Relaxed structures: amorphous As15Ga6S79

A learned potential made each cell by melting and quenching, and set its density. DFT then relaxed only the atoms.

A cell of the glass (As12Ga4S62), relaxed in r2SCAN-D3:
78
Lattice="12.812 0 0 0 12.812 0 0 0 12.812" pbc="T T T"
S 3.176 0.637 0.266
S 11.01 7.215 0.258
S 5.134 1.033 0.835
S 9.245 4.333 0.833
S 0.116 4.696 0.941
S 10.929 11.141 1.219
As 5.873 7.62 1.282
S 5.269 5.423 1.667
S 3.939 8.768 1.672
S 8.752 1.25 1.807
S 7.853 3.088 1.761
S 12.482 1.195 2.447
S 8.864 8.103 2.545
S 1.178 10.914 2.57
S 5.27 0.824 2.845
As 12.014 11.877 3.102
S 6.922 8.378 3.162
S 6.126 11.706 3.166
S 10.822 5.627 3.641
S 9.471 1.069 3.722
S 3.617 8.513 3.66
S 11.239 2.119 3.833
S 1.962 7.317 3.804
S 11.579 8.973 4.173
As 2.623 11.511 4.157
S 12.635 5.297 4.502
As 9.932 7.537 4.598
S 2.011 0.835 4.724
S 7.698 5.095 5.044
S 8.487 10.794 5.07
S 5.804 4.36 5.308
Ga 0.624 8.39 5.346
As 6.513 11.895 5.432
S 4.71 6.024 5.83
S 3.697 1.047 5.875
S 1.671 10.476 6.032
S 5.438 10.058 6.199
S 10.059 3.495 6.644
Ga 11.868 4.846 6.638
S 8.587 4.902 6.904
S 9.068 10.354 7.033
S 2.398 4.309 7.078
S 10.987 10.943 7.212
Ga 3.663 10.866 7.303
S 11.206 6.895 7.357
S 0.324 7.672 7.449
As 11.12 0.439 7.633
S 3.333 0.262 7.747
S 0.599 3.571 7.732
S 4.913 6.389 7.836
S 8.998 0.925 8.106
As 2.968 5.614 8.822
S 6.33 12.255 9.169
S 3.693 9.794 9.428
S 12.256 0.351 9.611
S 7.377 8.624 9.749
As 8.478 12.292 9.755
S 3.562 3.801 10.17
Ga 5.883 10.297 10.172
S 8.243 4.019 10.347
As 2.322 11.478 10.4
S 0.09 5.821 10.494
S 0.69 9.975 10.61
As 11.572 11.233 10.599
S 7.002 2.423 10.687
S 11.626 4.243 10.909
S 8.269 1.018 11.459
S 10.492 8.433 11.47
As 8.217 8.364 11.811
S 3.174 4.473 12.039
S 8.204 5.146 12.082
S 12.81 3.28 12.231
S 5.184 5.029 12.483
S 5.907 10.586 12.466
S 11.455 12.469 12.529
As 0.372 6.662 12.567
S 7.948 10.495 12.631
S 2.856 11.464 12.603

A cell of the glass (As11Ga5S61), relaxed in r2SCAN-D3:
77
Lattice="12.7519 0 0 0 12.7519 0 0 0 12.7519" pbc="T T T"
S 6.239 0.928 0.011
Ga 8.87 4.601 0.186
As 9.509 9.694 0.16
S 9.961 11.843 0.177
S 0.408 1.15 0.714
S 2.745 8.962 0.774
S 12.112 4.617 0.902
S 4.954 1.932 1.242
S 9.156 2.633 1.284
S 8.17 6.474 1.337
S 11.148 8.794 1.558
S 1.677 2.364 1.791
S 5.828 3.671 1.921
S 0.062 5.988 2.146
S 6.04 9.746 2.109
As 11.735 1 2.557
Ga 3.813 9.966 2.552
S 3.074 12.079 2.699
S 9.085 3.272 3.228
As 8.74 6.478 3.42
S 6.619 0.817 3.47
S 0.487 2.45 3.498
S 12.438 11.711 3.46
S 8.915 8.72 3.71
S 11.317 6.061 3.84
S 9.371 12.085 3.786
As 6.893 3.053 3.872
As 5.486 7.203 3.954
S 3.445 8.261 4.182
As 6.769 9.369 4.201
S 3.701 2.036 4.656
S 7.778 0.017 4.938
As 2.879 12.613 4.862
S 11.881 7.598 5.002
As 11.092 11.797 5.248
S 4.833 11.491 5.445
S 11.747 1.221 5.662
S 5.434 6.248 6.046
S 1.165 10.177 6.078
S 2.767 2.761 6.323
Ga 3.075 8.968 6.424
S 7.424 6.038 6.521
S 12.206 6.432 6.81
S 10.28 1.903 6.969
S 6.967 2.033 7.229
S 4.627 10.412 7.17
S 2.619 7.07 7.586
S 8.096 7.667 7.566
S 1.25 11.621 7.553
S 8.402 11.383 7.767
S 3.751 1.854 7.89
S 11.137 3.504 7.888
S 0.644 7.424 8.06
S 5.449 2.989 8.185
Ga 7.589 0.486 8.804
As 0.041 10.615 9.204
S 9.536 10.542 9.251
S 2.006 4.535 9.498
S 5.408 7.06 9.455
S 8.321 5.046 9.688
S 1.016 2.703 9.813
S 11.795 3.161 9.83
As 7.684 7.21 9.789
S 5.647 12.431 9.834
S 8.947 1.343 10.327
S 12.461 12.48 10.364
S 1.787 9.707 10.473
Ga 10.2 12.285 10.644
S 3.719 4.409 10.677
S 5.225 1.267 10.963
S 4.511 7.595 11.157
S 10.949 8.853 11.222
S 7.285 4.404 11.343
S 3.807 5.766 12.141
S 10.905 5.433 12.215
As 1.298 10.344 12.553
S 12.391 8.505 12.667

A cell of the glass (As13Ga5S65), relaxed in r2SCAN-D3:
83
Lattice="13.0735 0 0 0 13.0735 0 0 0 13.0735" pbc="T T T"
S 4.826 9.818 0.004
S 6.369 2.007 0.109
As 0.263 3.322 0.14
S 12.803 11.016 0.499
S 9.905 0.462 0.579
Ga 10.598 11.416 0.665
As 1.97 7.357 1.464
S 0.325 1.606 1.553
S 4.177 8.793 1.642
S 12.642 6.203 1.713
S 2.942 12.244 1.794
S 7.36 12.544 1.916
S 6.609 1.433 2.041
Ga 11.176 1.554 2.069
S 10.498 3.817 2.217
S 9.538 10.008 2.151
S 6.038 5.074 2.384
S 6.744 6.936 2.755
S 0.963 8.885 2.757
Ga 2.727 10.227 2.751
S 6.222 11.552 3.331
S 12.935 5.75 3.615
As 8.738 6.595 3.764
As 10.708 10.741 3.88
S 11.411 4.147 3.974
S 10.969 1.008 4.304
As 6.106 4.11 4.468
S 9.542 12.66 4.488
S 0.756 12.685 4.56
S 5.85 12.786 4.8
S 11.968 7.315 4.879
As 3.054 12.733 4.882
S 8.165 4.738 5.009
S 8.099 8.484 4.96
S 3.267 10.421 5.031
S 3.167 5.632 5.138
S 9.781 9.434 5.566
S 5.124 5.712 5.742
S 1.339 2.805 5.874
Ga 1.301 9.796 6.208
S 0.006 11.669 6.172
S 0.201 7.782 6.335
S 1.918 4.717 6.495
S 3.338 0.339 7.033
S 1.631 1.448 7.36
S 6.783 1.421 7.838
S 10.351 5.719 7.952
S 10.134 12.47 7.987
S 3.961 8.912 8.076
S 8.352 6.183 8.248
S 2.064 9.659 8.377
S 8.419 11.356 8.487
S 10.775 3.838 8.641
S 4.377 5.73 9.058
S 5.729 2.335 9.315
S 8.291 7.905 9.364
S 1.199 6.201 9.495
S 11.117 0.022 9.621
As 7.528 0.057 9.552
S 4.388 7.688 9.647
S 2.648 4.759 9.859
S 5.427 12.214 9.875
S 4.333 0.9 9.964
S 12.555 11.593 10.06
S 11.878 7.848 10.572
As 10.835 4.075 10.91
S 12.537 2.593 11.18
S 9.045 2.682 11.18
S 6.719 4.819 11.367
S 2.343 11.589 11.368
As 0.343 6.579 11.587
Ga 7.826 7.668 11.584
S 9.845 10.219 11.768
S 3.078 4.689 12.002
As 0.343 12.504 11.999
S 7.86 9.914 12.206
S 5.97 6.524 12.254
S 1.704 8.168 12.435
S 2.467 2.888 12.621
As 11.057 8.329 12.681
As 7.973 3.687 12.887
As 3.977 11.975 12.926
S 9.446 6.882 12.986

A cell of the glass (As11Ga5S62), relaxed in r2SCAN-D3:
78
Lattice="12.808 0 0 0 12.808 0 0 0 12.808" pbc="T T T"
S 8.352 9.219 0.07
S 11.294 1.187 0.176
S 9.285 1.483 0.33
S 11.785 5.513 0.334
S 4.384 9.104 0.262
S 2.211 9.148 0.567
S 2.77 0.879 0.828
S 1.245 12.335 0.879
S 7.648 6.117 0.957
S 5.247 10.618 1.152
S 5.794 6.147 1.796
S 8.992 2.809 1.886
S 1.818 10.603 1.876
S 9.711 11.283 2.218
S 2.658 4.705 2.262
S 11.576 5.201 2.359
S 4.062 3.356 2.87
S 6.33 10.019 2.993
As 3.019 1.319 3.071
S 9.253 8.09 3.137
S 10.561 9.659 3.179
S 0.036 6.528 3.297
As 10.082 1.467 3.378
Ga 5.619 7.732 3.4
S 8.632 12.525 3.479
S 0.962 1.994 3.604
S 3.395 8.124 3.662
As 1.605 5.139 4.228
S 5.388 10.996 4.541
S 12.512 11.68 4.649
S 2.874 6.809 5.136
S 9.43 2.695 5.183
Ga 0.861 0.673 5.428
S 6.584 7.338 5.405
As 8.784 7.793 5.405
S 0.741 10.072 5.425
S 8.751 10.02 5.902
S 12.231 8.778 6.33
S 2.777 0.182 6.411
As 10.139 1.043 6.519
As 6.618 10.262 6.496
S 12.329 1.778 7.032
S 11.632 5.763 7.133
Ga 2.071 11.083 7.229
S 7.321 12.328 7.217
S 2.446 3.736 7.493
S 4.507 4.284 7.649
S 3.509 9.457 7.691
As 0.929 6.517 8.004
S 4.404 6.255 8.068
S 5.642 0.184 8.152
S 9.342 1.924 8.421
S 7.868 6.618 8.37
S 10.899 4.68 8.64
Ga 12.067 9.329 8.561
S 0.561 11.224 8.946
Ga 12.411 0.524 8.989
S 1.48 4.549 9.055
S 9.991 9.79 9.265
S 10.171 0.476 9.603
As 9.305 6.015 9.714
S 0.199 7.623 9.78
S 6.167 9.933 9.827
As 3.883 9.694 9.927
S 5.098 6.494 10.037
As 5.891 12.133 10.276
S 6.938 3.331 10.507
S 3.645 11.915 10.491
S 0.822 1.549 10.576
S 8.686 4.11 11.05
S 10.676 10.503 11.087
As 11.868 2.693 11.335
S 3.684 5.992 11.411
S 3.871 3.898 11.525
S 5.704 3.48 12.249
S 7.578 7.464 12.191
S 0.391 4.226 12.373
S 10.4 9.081 12.496

A cell of the glass (As13Ga5S65), relaxed in r2SCAN-D3:
83
Lattice="13.0735 0 0 0 13.0735 0 0 0 13.0735" pbc="T T T"
S 7.348 9.491 0.121
S 1.978 6.277 0.521
S 11.267 7.287 0.478
S 7.088 1.56 0.785
S 4.033 0.4 1.123
S 10.792 11.466 1.188
S 0.955 10.413 1.468
S 3.297 2.264 1.61
S 10.457 2.707 1.658
S 5.953 0.192 1.832
S 4.722 7.91 1.904
As 12.454 3.653 2.045
S 12.656 7.477 2.152
Ga 7.749 9.03 2.319
S 2.278 5.414 2.369
S 9.315 12.204 2.412
S 0.24 1.625 2.726
As 12.316 10.977 2.815
S 8.518 6.977 2.943
S 2.404 10.33 2.92
S 5.599 9.345 3.105
S 2.141 2.1 3.308
S 11.641 8.76 3.288
As 3.379 7.057 3.424
S 8.661 10.683 3.608
As 9.794 3.513 3.738
S 11.707 4.678 3.95
S 2.094 8.795 4.21
S 5.901 5.167 4.439
As 7.374 6.917 4.864
S 3.878 12.74 4.886
S 10.7 2.011 5.168
S 4.298 6.073 5.268
S 9.216 0.64 5.394
S 5.369 11.532 5.5
S 2.094 12.213 5.763
S 8.765 5.607 6.14
S 10.431 10.381 6.097
S 6.329 2.073 6.166
As 10.451 7.133 6.262
S 9.069 8.948 6.571
S 2.836 2.735 6.668
S 0.917 5.897 6.889
S 12.277 12.481 7.145
As 8.185 1.483 7.245
S 0.341 9.152 7.289
Ga 2.196 0.643 7.446
Ga 4.818 2.283 7.786
Ga 5.661 11.853 7.759
S 4.163 8.85 8.024
As 11.668 10.454 8.012
S 7.822 12.48 8.022
Ga 2.216 4.488 8.107
S 10.941 6.866 8.447
S 4.284 5.383 8.482
As 0.117 7.217 8.518
S 0.231 0.475 8.563
S 5.892 9.771 8.634
S 4.145 0.225 8.712
S 5.054 3.747 9.487
S 3.089 8.496 9.747
As 2.046 10.482 9.703
S 1.403 3.397 9.948
S 12.471 3.958 9.973
S 7.736 7.368 10.392
S 9.064 10.469 10.496
S 9.333 0.586 10.561
S 8.132 2.188 10.813
S 8.569 5.598 11.012
S 0.248 9.814 11.043
S 6.316 12.347 11.301
As 6.137 1.425 11.749
S 2.928 11.324 11.692
S 12.719 11.616 11.705
S 11.985 4.554 11.811
S 12.22 6.748 11.897
As 8.954 8.648 11.851
S 1.536 12.736 11.866
S 4.929 6.195 12.037
As 8.442 12.019 12.012
S 3.125 5.306 12.17
S 6.077 4.667 13.018
S 7.941 5.458 12.984

A cell of the glass (As11Ga5S62), relaxed in r2SCAN-D3:
78
Lattice="12.808 0 0 0 12.808 0 0 0 12.808" pbc="T T T"
As 0.966 8.942 0.2
S 0.465 11.208 0.256
S 3.294 2.186 0.433
As 10.152 11.527 0.383
S 5.176 1.745 0.971
S 9.151 6.837 1.117
S 12.542 1.95 1.195
As 3.614 11.152 1.241
S 2.965 8.994 1.275
S 7.601 5.667 1.718
As 10.678 2.967 1.802
S 1.549 11.936 1.808
S 12.484 8.159 1.881
S 9.177 1.171 2.022
S 1.641 5.054 2.301
S 9.763 10.886 2.598
S 4.655 6.584 2.949
As 3.635 4.523 3.306
S 10.2 12.74 3.345
S 8.084 5.128 3.667
As 1.006 7.997 3.702
As 7.333 2.977 3.927
S 2.704 1.435 3.983
As 0.626 4.633 4.291
S 7.125 8.443 4.293
S 5.826 12.739 4.646
S 0.837 1.096 4.74
S 0.093 9.965 4.692
S 12.41 6.596 4.753
S 4.031 10.073 4.777
As 5.598 6.891 4.926
S 5.673 3.538 5.345
S 2.67 4.787 5.334
S 9.131 2.731 5.364
Ga 4.458 1.617 5.474
S 8.507 7.994 5.764
S 3.95 8.382 5.824
S 5.387 11.236 5.901
S 9.004 0.931 6.29
S 12.285 9.518 6.533
Ga 0.98 1.035 7.019
S 4.001 1.639 7.642
S 0.947 3.31 7.629
S 7.617 8.39 7.561
S 10.974 5.104 7.651
S 1.233 9.929 7.685
S 2.818 12.738 7.713
S 11.92 0.092 7.798
S 7.789 1.158 7.963
S 7.91 10.371 8.092
S 11.797 3.311 8.234
S 7.738 4.378 8.444
S 8.624 2.603 9.131
S 11.172 6.592 9.063
S 1.767 7.07 9.239
S 3.79 7.383 9.243
S 5.931 4.463 9.307
S 9.558 10.373 9.305
S 0.955 8.988 9.434
As 12.565 12.396 9.901
S 9.62 6.536 10.387
S 1.216 1.33 10.461
S 5.108 1.556 10.455
S 10.835 0.697 10.84
S 0.114 4.313 11.041
S 4.396 7.55 11.195
As 8.581 9.552 11.211
S 6.391 4.974 11.311
Ga 3.098 0.668 11.513
Ga 12.066 2.328 11.822
S 3.637 11.338 11.799
S 4.558 5.613 11.914
S 6.323 1.672 12.003
S 10.599 9.487 12.238
Ga 10.295 5.603 12.383
S 7.993 11.373 12.437
S 12.554 5.699 12.486
S 9.752 3.38 12.557
